Relaxed structures from a DFT study of As on Ge's site at the 30° Shockley partial in Ge (Fd-3m)

They can include metastable forms and reference structures, such as a clean host or a free molecule. Learned potentials proposed many of the starting structures, and made any amorphous part.

The defect in the perfect supercell (AsGe575, charge +1), relaxed in r2SCAN:
576
Lattice="20.8635 -19.6703 0 20.8635 19.6703 0 0 0 16.0607" pbc="T T T"
Ge 20.864 -17.21 0
Ge 23.183 -16.392 0
Ge 16.227 -13.932 0
Ge 23.181 -13.933 0
Ge 18.545 -13.114 0
Ge 25.5 -13.114 0
Ge 11.591 -10.654 0
Ge 18.545 -10.655 0
Ge 25.497 -10.656 0
Ge 13.909 -9.835 0
Ge 20.863 -9.835 0
Ge 27.816 -9.837 0.003
Ge 13.909 -7.376 0
Ge 20.862 -7.377 0
Ge 9.273 -6.556 0
Ge 16.227 -6.557 0
Ge 23.18 -6.556 0
Ge 30.135 -6.544 0.02
Ge 9.273 -4.098 0
Ge 16.227 -4.099 0
Ge 23.179 -4.098 0
Ge 30.124 -4.089 0.001
Ge 37.1 -4.089 0.009
Ge 4.639 -3.278 0
Ge 11.591 -3.279 0
Ge 18.544 -3.279 0
Ge 25.496 -3.276 0.001
Ge 32.442 -3.281 0.02
Ge 4.637 -0.82 0
Ge 11.591 -0.821 0
Ge 18.545 -0.82 0
Ge 25.498 -0.818 0
Ge 39.411 -0.816 0.001
Ge 0.003 0.002 0
Ge 6.955 -0.001 0
Ge 13.909 -0.002 0
Ge 20.863 0 0
Ge 27.814 0.003 0.001
Ge 34.774 0.003 0.003
Ge 6.954 2.458 0
Ge 13.91 2.456 0.001
Ge 20.864 2.458 0
Ge 27.817 2.461 0
Ge 34.773 2.463 0
Ge 9.272 3.276 0
Ge 16.227 3.275 0.001
Ge 23.181 3.278 0
Ge 30.135 3.28 0
Ge 37.091 3.279 0
Ge 9.27 5.734 0.001
Ge 16.23 5.733 0.001
Ge 23.183 5.737 0
Ge 30.137 5.738 0
Ge 11.59 6.546 0.001
Ge 18.547 6.553 0
Ge 25.5 6.557 0
Ge 32.454 6.558 0
Ge 11.586 9.005 0.009
Ge 18.551 9.011 0.002
Ge 25.501 9.015 0
Ge 20.868 9.834 0
Ge 27.819 9.836 0
Ge 13.932 12.278 0.038
Ge 20.868 12.292 0.001
Ge 27.819 12.294 0
Ge 23.185 13.115 0.001
Ge 23.184 15.572 0.001
Ge 18.556 16.397 0.001
Ge 19.706 -16.391 2.008
Ge 19.704 -13.933 2.008
Ge 26.657 -13.935 2.008
Ge 15.068 -13.113 2.008
Ge 22.023 -13.113 2.008
Ge 15.068 -10.655 2.008
Ge 22.022 -10.655 2.007
Ge 28.973 -10.659 2.01
Ge 10.432 -9.834 2.008
Ge 17.386 -9.835 2.008
Ge 24.34 -9.835 2.008
Ge 10.432 -7.376 2.008
Ge 17.386 -7.377 2.007
Ge 24.342 -7.377 2.006
Ge 31.289 -7.384 2.018
Ge 12.75 -6.557 2.008
Ge 19.704 -6.557 2.008
Ge 26.661 -6.555 2.007
Ge 33.596 -6.544 2.02
Ge 5.797 -4.098 2.008
Ge 12.75 -4.098 2.008
Ge 19.703 -4.098 2.008
Ge 26.655 -4.097 2.008
Ge 33.619 -4.089 2.018
Ge 8.115 -3.278 2.008
Ge 15.068 -3.279 2.008
Ge 22.021 -3.278 2.008
Ge 28.97 -3.273 2.014
Ge 35.936 -3.272 2.013
Ge 1.16 -0.819 2.008
Ge 8.114 -0.82 2.008
Ge 15.068 -0.821 2.008
Ge 22.022 -0.82 2.008
Ge 28.975 -0.816 2.008
Ge 35.934 -0.814 2.01
Ge 3.478 0 2.008
Ge 10.432 -0.001 2.008
Ge 17.386 -0.001 2.008
Ge 24.339 0.001 2.008
Ge 31.294 -0.002 2.007
Ge 38.253 0.003 2.009
Ge 3.477 2.458 2.008
Ge 10.431 2.457 2.008
Ge 17.387 2.457 2.008
Ge 24.341 2.459 2.008
Ge 31.297 2.458 2.006
Ge 38.251 2.461 2.008
Ge 5.795 3.277 2.008
Ge 12.75 3.275 2.008
Ge 19.705 3.277 2.008
Ge 26.658 3.28 2.008
Ge 33.613 3.28 2.008
Ge 12.75 5.733 2.01
Ge 19.707 5.735 2.008
Ge 26.659 5.738 2.008
Ge 33.614 5.739 2.007
Ge 8.112 6.553 2.009
Ge 15.066 6.556 2.005
Ge 22.024 6.556 2.008
Ge 28.977 6.558 2.008
Ge 15.072 9.019 2.011
Ge 22.025 9.014 2.008
Ge 28.978 9.016 2.008
Ge 10.427 9.829 2.014
Ge 17.39 9.832 2.007
Ge 24.342 9.835 2.008
Ge 17.384 12.289 2.011
Ge 24.342 12.293 2.008
Ge 19.704 13.115 2.004
Ge 26.66 13.114 2.008
Ge 19.708 15.573 2.01
Ge 22.026 16.393 2.008
Ge 20.864 -17.211 4.015
Ge 23.182 -16.392 4.015
Ge 16.228 -13.932 4.015
Ge 23.181 -13.934 4.015
Ge 18.546 -13.113 4.015
Ge 25.499 -13.114 4.016
Ge 11.591 -10.654 4.015
Ge 18.545 -10.655 4.015
Ge 25.497 -10.656 4.016
Ge 13.909 -9.835 4.015
Ge 20.863 -9.835 4.015
Ge 27.815 -9.836 4.017
Ge 13.909 -7.377 4.015
Ge 20.864 -7.377 4.014
Ge 27.814 -7.379 4.016
Ge 9.273 -6.556 4.016
Ge 16.228 -6.557 4.016
Ge 23.182 -6.556 4.014
Ge 30.13 -6.554 4.021
Ge 9.273 -4.098 4.016
Ge 16.227 -4.099 4.015
Ge 23.18 -4.098 4.015
Ge 30.134 -4.096 4.017
Ge 37.095 -4.096 4.018
Ge 4.638 -3.278 4.015
Ge 11.591 -3.279 4.015
Ge 18.545 -3.279 4.016
Ge 25.497 -3.277 4.016
Ge 32.45 -3.273 4.021
Ge 4.637 -0.82 4.015
Ge 11.591 -0.82 4.015
Ge 18.545 -0.82 4.016
Ge 25.499 -0.819 4.015
Ge 32.455 -0.815 4.016
Ge 39.411 -0.818 4.016
Ge 0.002 0.001 4.016
Ge 6.955 0 4.015
Ge 13.909 -0.001 4.015
Ge 20.863 0 4.016
Ge 27.816 0.003 4.016
Ge 34.773 0.004 4.017
Ge 6.954 2.458 4.015
Ge 13.909 2.457 4.016
Ge 20.864 2.458 4.016
Ge 27.818 2.461 4.015
Ge 34.773 2.462 4.016
Ge 9.272 3.276 4.015
Ge 16.226 3.279 4.014
Ge 23.181 3.279 4.016
Ge 30.136 3.278 4.014
Ge 37.091 3.28 4.016
Ge 9.271 5.734 4.016
Ge 16.228 5.738 4.014
Ge 23.183 5.737 4.016
Ge 30.137 5.737 4.014
Ge 11.589 6.553 4.016
Ge 18.546 6.555 4.015
Ge 25.5 6.558 4.015
Ge 32.454 6.558 4.015
Ge 11.591 9.011 4.019
Ge 18.548 9.013 4.016
Ge 25.501 9.016 4.016
Ge 13.907 9.833 4.017
Ge 20.865 9.835 4.015
Ge 27.819 9.835 4.016
Ge 13.915 12.289 4.016
Ge 20.862 12.293 4.014
Ge 27.818 12.294 4.016
Ge 16.229 13.117 4.017
Ge 23.181 13.114 4.014
Ge 23.183 15.572 4.016
Ge 18.549 16.395 4.016
Ge 19.705 -16.391 6.023
Ge 19.704 -13.933 6.023
Ge 26.657 -13.935 6.023
Ge 15.068 -13.113 6.023
Ge 22.022 -13.113 6.023
Ge 15.068 -10.654 6.023
Ge 22.021 -10.655 6.023
Ge 28.975 -10.658 6.023
Ge 10.432 -9.835 6.023
Ge 17.386 -9.835 6.023
Ge 24.339 -9.835 6.023
Ge 10.432 -7.376 6.023
Ge 17.387 -7.377 6.023
Ge 24.338 -7.378 6.023
Ge 31.295 -7.379 6.022
Ge 12.75 -6.557 6.023
Ge 19.706 -6.557 6.023
Ge 26.655 -6.556 6.023
Ge 33.609 -6.554 6.022
Ge 5.796 -4.098 6.023
Ge 12.75 -4.098 6.023
Ge 19.704 -4.099 6.023
Ge 26.656 -4.098 6.023
Ge 33.616 -4.096 6.022
Ge 8.114 -3.278 6.023
Ge 15.068 -3.279 6.023
Ge 22.021 -3.278 6.023
Ge 28.972 -3.275 6.022
Ge 35.932 -3.274 6.023
Ge 1.16 -0.819 6.023
Ge 8.114 -0.82 6.023
Ge 15.068 -0.821 6.023
Ge 22.022 -0.82 6.023
Ge 28.976 -0.817 6.022
Ge 35.934 -0.816 6.023
Ge 3.478 0 6.023
Ge 10.432 -0.001 6.023
Ge 17.385 0.001 6.023
Ge 24.339 0.001 6.023
Ge 31.293 0.004 6.023
Ge 38.251 0.003 6.023
Ge 3.477 2.458 6.023
Ge 10.432 2.457 6.023
Ge 17.386 2.46 6.023
Ge 24.341 2.459 6.023
Ge 31.295 2.462 6.023
Ge 38.251 2.461 6.023
Ge 5.795 3.277 6.023
Ge 12.749 3.276 6.023
Ge 19.704 3.278 6.023
Ge 26.658 3.28 6.023
Ge 33.613 3.281 6.023
Ge 12.751 5.734 6.023
Ge 19.705 5.736 6.023
Ge 26.66 5.738 6.023
Ge 33.614 5.739 6.023
Ge 8.112 6.554 6.023
Ge 15.068 6.555 6.023
Ge 22.023 6.557 6.023
Ge 28.978 6.556 6.023
Ge 15.072 9.013 6.023
Ge 22.024 9.015 6.023
Ge 28.978 9.015 6.023
Ge 10.428 9.833 6.023
Ge 17.388 9.834 6.023
Ge 24.341 9.836 6.023
Ge 17.39 12.291 6.023
Ge 24.339 12.294 6.023
Ge 19.706 13.115 6.023
Ge 26.658 13.114 6.023
Ge 19.707 15.572 6.023
Ge 22.025 16.393 6.023
Ge 20.864 -17.211 8.03
Ge 23.182 -16.392 8.03
Ge 16.228 -13.932 8.03
Ge 23.181 -13.934 8.03
Ge 18.546 -13.113 8.03
Ge 25.499 -13.114 8.03
Ge 11.591 -10.654 8.03
Ge 18.545 -10.655 8.03
Ge 25.497 -10.656 8.03
Ge 13.909 -9.835 8.03
Ge 20.863 -9.835 8.031
Ge 27.815 -9.836 8.029
Ge 13.909 -7.377 8.03
Ge 20.864 -7.377 8.031
Ge 27.814 -7.378 8.029
Ge 9.273 -6.556 8.03
Ge 16.227 -6.557 8.03
Ge 23.182 -6.556 8.031
Ge 30.13 -6.554 8.024
Ge 9.273 -4.098 8.03
Ge 16.227 -4.099 8.03
Ge 23.18 -4.098 8.03
Ge 30.134 -4.096 8.028
Ge 37.095 -4.096 8.027
Ge 4.638 -3.278 8.03
Ge 11.591 -3.279 8.03
Ge 18.545 -3.278 8.03
Ge 25.497 -3.277 8.03
Ge 32.45 -3.272 8.024
Ge 4.637 -0.82 8.03
Ge 11.591 -0.82 8.03
Ge 18.545 -0.82 8.03
Ge 25.499 -0.819 8.03
Ge 32.455 -0.815 8.029
Ge 39.411 -0.818 8.03
Ge 0.002 0.001 8.03
Ge 6.955 0 8.03
Ge 13.909 -0.001 8.03
Ge 20.863 0 8.03
Ge 27.816 0.003 8.029
Ge 34.773 0.004 8.029
Ge 6.954 2.458 8.03
Ge 13.909 2.457 8.03
Ge 20.864 2.458 8.03
Ge 27.818 2.461 8.03
Ge 34.773 2.462 8.03
Ge 9.272 3.276 8.03
Ge 16.226 3.279 8.032
Ge 23.181 3.279 8.03
Ge 30.136 3.278 8.031
Ge 37.091 3.28 8.03
Ge 9.271 5.734 8.03
Ge 16.228 5.739 8.031
Ge 23.183 5.737 8.03
Ge 30.137 5.737 8.031
Ge 11.589 6.553 8.029
Ge 18.546 6.555 8.031
Ge 25.5 6.558 8.03
Ge 32.454 6.558 8.03
Ge 11.591 9.011 8.027
Ge 18.548 9.013 8.029
Ge 25.501 9.016 8.03
Ge 13.907 9.833 8.028
Ge 20.865 9.835 8.031
Ge 27.819 9.835 8.03
Ge 13.915 12.289 8.029
Ge 20.862 12.293 8.031
Ge 27.818 12.294 8.03
Ge 16.229 13.116 8.028
Ge 23.181 13.114 8.032
Ge 23.183 15.572 8.03
Ge 18.549 16.395 8.029
Ge 19.706 -16.391 10.038
Ge 19.704 -13.933 10.038
Ge 26.657 -13.935 10.038
Ge 15.068 -13.113 10.038
Ge 22.023 -13.113 10.038
Ge 15.068 -10.655 10.038
Ge 22.021 -10.655 10.038
Ge 28.973 -10.659 10.036
Ge 10.432 -9.834 10.038
Ge 17.386 -9.835 10.038
Ge 24.34 -9.835 10.038
Ge 10.432 -7.376 10.038
Ge 17.386 -7.377 10.038
Ge 24.342 -7.377 10.04
Ge 31.289 -7.384 10.027
Ge 12.75 -6.557 10.038
Ge 19.704 -6.557 10.038
Ge 26.661 -6.555 10.038
Ge 33.596 -6.544 10.025
Ge 5.797 -4.098 10.038
Ge 12.75 -4.098 10.038
Ge 19.703 -4.098 10.038
Ge 26.655 -4.098 10.038
Ge 33.618 -4.089 10.027
Ge 8.115 -3.278 10.038
Ge 15.068 -3.279 10.038
Ge 22.021 -3.278 10.038
Ge 28.97 -3.273 10.031
Ge 35.936 -3.272 10.032
Ge 1.16 -0.819 10.038
Ge 8.114 -0.82 10.038
Ge 15.068 -0.821 10.038
Ge 22.022 -0.82 10.038
Ge 28.975 -0.815 10.037
Ge 35.934 -0.814 10.036
Ge 3.478 0 10.038
Ge 10.432 -0.001 10.038
Ge 17.386 -0.001 10.038
Ge 24.339 0.001 10.037
Ge 31.294 -0.002 10.038
Ge 38.253 0.003 10.037
Ge 3.477 2.458 10.038
Ge 10.431 2.457 10.038
Ge 17.387 2.457 10.037
Ge 24.341 2.459 10.038
Ge 31.297 2.458 10.04
Ge 38.251 2.461 10.038
Ge 5.795 3.277 10.038
Ge 12.75 3.275 10.038
Ge 19.705 3.277 10.038
Ge 26.658 3.28 10.037
Ge 33.613 3.28 10.038
Ge 12.75 5.733 10.036
Ge 19.707 5.735 10.037
Ge 26.659 5.738 10.038
Ge 33.614 5.739 10.038
Ge 8.112 6.553 10.037
Ge 15.066 6.557 10.041
Ge 22.024 6.556 10.038
Ge 28.977 6.558 10.038
Ge 15.072 9.019 10.034
Ge 22.025 9.014 10.037
Ge 28.978 9.016 10.038
Ge 10.427 9.829 10.032
Ge 17.39 9.832 10.039
Ge 24.342 9.835 10.038
Ge 17.384 12.289 10.034
Ge 24.342 12.293 10.037
Ge 19.704 13.115 10.041
Ge 26.66 13.114 10.038
Ge 19.708 15.573 10.036
Ge 22.026 16.393 10.038
Ge 20.864 -17.21 12.046
Ge 23.182 -16.392 12.046
Ge 16.227 -13.932 12.046
Ge 23.181 -13.933 12.046
Ge 18.545 -13.114 12.046
Ge 25.5 -13.114 12.046
Ge 11.591 -10.654 12.046
Ge 18.544 -10.655 12.046
Ge 25.497 -10.656 12.046
Ge 13.909 -9.835 12.046
Ge 20.863 -9.835 12.046
Ge 27.816 -9.838 12.043
Ge 13.909 -7.376 12.046
Ge 20.862 -7.377 12.046
Ge 9.273 -6.556 12.046
Ge 16.227 -6.557 12.046
Ge 23.18 -6.556 12.045
Ge 30.135 -6.544 12.025
Ge 9.273 -4.098 12.046
Ge 16.227 -4.099 12.046
Ge 23.179 -4.098 12.046
Ge 30.124 -4.089 12.043
Ge 37.1 -4.089 12.036
Ge 4.639 -3.278 12.046
Ge 11.591 -3.279 12.046
Ge 18.544 -3.279 12.045
Ge 25.496 -3.276 12.044
Ge 32.442 -3.281 12.025
Ge 4.637 -0.82 12.046
Ge 11.591 -0.821 12.046
Ge 18.545 -0.82 12.045
Ge 25.498 -0.818 12.045
Ge 39.411 -0.816 12.044
Ge 0.003 0.002 12.046
Ge 6.955 -0.001 12.046
Ge 13.909 -0.002 12.046
Ge 20.863 0 12.046
Ge 27.815 0.003 12.044
Ge 34.774 0.003 12.043
Ge 6.954 2.458 12.045
Ge 13.91 2.456 12.045
Ge 20.864 2.458 12.046
Ge 27.817 2.461 12.045
Ge 34.773 2.463 12.046
Ge 9.272 3.276 12.046
Ge 16.227 3.275 12.045
Ge 23.181 3.278 12.045
Ge 30.135 3.28 12.045
Ge 37.091 3.28 12.045
Ge 9.27 5.734 12.044
Ge 16.23 5.734 12.044
Ge 23.183 5.737 12.045
Ge 30.137 5.739 12.046
Ge 11.59 6.546 12.045
Ge 18.548 6.553 12.045
Ge 25.5 6.557 12.045
Ge 32.454 6.558 12.045
Ge 11.586 9.005 12.036
Ge 18.551 9.011 12.044
Ge 25.501 9.015 12.045
Ge 20.868 9.834 12.045
Ge 27.819 9.836 12.046
Ge 13.932 12.278 12.007
Ge 20.868 12.292 12.044
Ge 27.819 12.294 12.046
Ge 23.185 13.115 12.045
Ge 23.184 15.572 12.045
Ge 18.555 16.397 12.045
Ge 27.816 -7.38 12.051
Ge 32.457 -0.816 12.05
Ge 13.904 9.814 12.055
Ge 16.245 13.126 12.055
Ge 19.704 -16.394 14.053
Ge 19.703 -13.935 14.053
Ge 26.66 -13.931 14.053
Ge 15.068 -13.112 14.053
Ge 22.021 -13.115 14.053
Ge 15.068 -10.654 14.053
Ge 22.02 -10.656 14.053
Ge 28.973 -10.651 14.053
Ge 10.432 -9.834 14.053
Ge 17.386 -9.835 14.053
Ge 24.339 -9.836 14.053
Ge 10.432 -7.376 14.053
Ge 17.386 -7.377 14.053
Ge 24.337 -7.378 14.053
Ge 31.252 -7.392 14.053
Ge 12.75 -6.557 14.053
Ge 19.704 -6.557 14.053
Ge 26.655 -6.554 14.053
As 33.614 -6.557 14.053
Ge 5.797 -4.098 14.053
Ge 12.75 -4.098 14.053
Ge 19.703 -4.099 14.053
Ge 26.652 -4.096 14.053
Ge 33.614 -4.052 14.053
Ge 8.115 -3.278 14.053
Ge 15.068 -3.279 14.053
Ge 22.021 -3.278 14.053
Ge 28.968 -3.272 14.053
Ge 35.955 -3.282 14.053
Ge 1.161 -0.818 14.053
Ge 8.114 -0.82 14.053
Ge 15.068 -0.821 14.053
Ge 22.022 -0.82 14.053
Ge 28.973 -0.814 14.053
Ge 35.926 -0.816 14.053
Ge 3.48 0.001 14.053
Ge 10.432 -0.002 14.053
Ge 17.386 -0.001 14.053
Ge 24.339 0.001 14.053
Ge 31.291 0.003 14.053
Ge 38.25 -0.003 14.053
Ge 3.478 2.46 14.053
Ge 10.431 2.457 14.053
Ge 17.387 2.457 14.053
Ge 24.341 2.459 14.053
Ge 31.295 2.463 14.053
Ge 38.248 2.457 14.053
Ge 5.797 3.28 14.053
Ge 12.75 3.273 14.053
Ge 19.705 3.277 14.053
Ge 26.658 3.28 14.053
Ge 33.613 3.281 14.053
Ge 12.75 5.732 14.053
Ge 19.707 5.735 14.053
Ge 26.659 5.738 14.053
Ge 33.614 5.74 14.053
Ge 15.069 6.546 14.053
Ge 8.117 6.557 14.053
Ge 22.024 6.556 14.053
Ge 28.977 6.558 14.053
Ge 15.08 9.005 14.053
Ge 22.026 9.014 14.053
Ge 28.978 9.016 14.053
Ge 10.443 9.815 14.053
Ge 17.395 9.829 14.053
Ge 24.343 9.835 14.053
Ge 17.401 12.286 14.053
Ge 24.343 12.293 14.053
Ge 19.715 13.116 14.053
Ge 26.66 13.114 14.053
Ge 19.71 15.574 14.053
Ge 22.028 16.394 14.053
Ge 27.816 -7.38 16.056
Ge 32.457 -0.816 16.056
Ge 13.904 9.814 16.051
Ge 16.245 13.126 16.05
